Relaxed surfaces of Zn3Al2 (R-3m)

Miller indices refer to the conventional cell with roughly a = 2.9 Å, c = 32.0 Å. A slab's termination, or an adsorbate's site, needn't be the most stable one. Unless it was free, the lattice is the bulk crystal's, which may come from another functional.

A (0001) slab (2 Al and 3 Zn atoms), relaxed in r2SCAN:
5
Lattice="2.8525 0 0 -1.4262 2.4703 0 0 0 22.5754" pbc="T T F"
Zn 0 0 6.856
Al 1.426 0.823 9.078
Zn 0 1.647 11.288
Al 0 0 13.497
Zn 1.426 0.823 15.719

A (01-15) slab (12 Al and 18 Zn atoms), relaxed in r2SCAN:
30
Lattice="2.8525 0 0 1.4262 11.4804 0 0 0 25.4923" pbc="T T F"
Zn 1.426 3.727 6.906
Zn 2.852 5.947 6.93
Al 1.426 8.283 6.94
Zn 2.852 10.594 6.902
Al 2.852 1.426 6.968
Al 1.426 0.519 9.282
Zn 2.852 2.845 9.295
Zn 1.426 5.066 9.296
Al 2.852 7.377 9.273
Zn 1.426 9.685 9.264
Zn 1.426 1.953 11.572
Zn 2.852 4.189 11.637
Al 1.426 6.509 11.596
Zn 2.852 8.803 11.577
Al 1.426 11.106 11.581
Zn 2.852 1.09 13.855
Zn 1.426 3.326 13.92
Al 2.852 5.653 13.911
Zn 1.426 7.956 13.916
Al 2.852 10.25 13.897
Zn 1.426 0.212 16.196
Zn 2.852 2.434 16.197
Al 1.426 4.76 16.211
Zn 2.852 7.074 16.229
Al 1.426 9.382 16.22
Al 2.852 3.853 18.524
Zn 1.426 1.552 18.586
Zn 1.426 6.165 18.59
Al 2.852 8.476 18.552
Zn 1.426 10.812 18.562

A (01-18) slab (12 Al and 18 Zn atoms), relaxed in r2SCAN:
30
Lattice="2.8525 0 0 0 12.5795 0 0 0 26.1787" pbc="T T F"
Zn 0 5.612 7.039
Al 1.426 7.816 7.509
Zn 0 10.024 7.834
Al 1.426 12.231 8.264
Zn 0 1.87 8.628
Zn 1.426 4.094 8.676
Al 0 6.43 9.566
Zn 1.426 8.701 10.067
Al 0 10.957 10.412
Zn 1.426 0.636 10.797
Zn 0 2.811 11.114
Al 1.426 5.059 11.507
Zn 0 7.389 12.12
Al 1.426 9.686 12.547
Zn 0 11.958 12.878
Zn 1.426 1.558 13.301
Al 0 3.83 13.632
Zn 1.426 6.127 14.058
Al 0 8.457 14.672
Zn 1.426 10.705 15.065
Zn 0 0.301 15.382
Al 1.426 2.559 15.767
Zn 0 4.815 16.112
Al 1.426 7.086 16.613
Zn 0 9.422 17.503
Zn 1.426 11.646 17.551
Al 0 1.285 17.915
Zn 1.426 3.492 18.345
Al 0 5.7 18.67
Zn 1.426 7.904 19.139

A (01-12) slab (24 Al and 36 Zn atoms), relaxed in r2SCAN:
60
Lattice="2.8525 0 0 0 21.685 0 0 0 28.59" pbc="T T F"
Zn 0 21.528 7.072
Al 1.426 8.496 7.481
Al 1.426 19.317 7.464
Zn 0 6.27 8.019
Zn 0 17.094 7.952
Zn 1.426 4.135 8.439
Zn 1.426 14.965 8.406
Al 0 1.895 8.729
Al 0 12.78 8.95
Zn 1.426 10.509 9.211
Zn 1.426 21.294 9.446
Al 0 8.218 9.927
Al 0 19.028 9.933
Zn 1.426 5.955 10.498
Zn 1.426 16.777 10.458
Zn 0 3.772 10.896
Zn 0 14.613 10.939
Al 1.426 1.528 11.272
Al 1.426 12.33 11.373
Zn 0 10.1 11.772
Zn 0 20.924 11.818
Al 1.426 7.859 12.383
Al 1.426 18.68 12.376
Zn 0 5.593 12.918
Zn 0 16.432 12.908
Zn 1.426 3.383 13.286
Zn 1.426 14.223 13.315
Al 0 1.11 13.743
Al 0 11.932 13.787
Zn 1.426 9.711 14.309
Zn 1.426 20.565 14.281
Al 0 7.481 14.847
Al 0 18.344 14.803
Zn 1.426 5.208 15.304
Zn 1.426 16.053 15.275
Zn 0 2.998 15.672
Zn 0 13.844 15.682
Al 1.426 0.732 16.207
Al 1.426 11.596 16.214
Zn 0 9.352 16.772
Zn 0 20.176 16.818
Al 1.426 17.946 17.217
Al 1.426 7.063 17.318
Zn 0 4.819 17.694
Zn 0 15.663 17.651
Zn 1.426 2.637 18.092
Zn 1.426 13.499 18.132
Al 0 0.373 18.663
Al 0 11.248 18.656
Zn 1.426 8.983 19.144
Zn 1.426 19.767 19.379
Al 0 17.496 19.64
Al 0 6.697 19.861
Zn 1.426 4.456 20.151
Zn 1.426 15.311 20.184
Zn 0 2.321 20.571
Zn 0 13.182 20.638
Al 1.426 0.095 21.109
Al 1.426 10.959 21.126
Zn 0 8.748 21.518
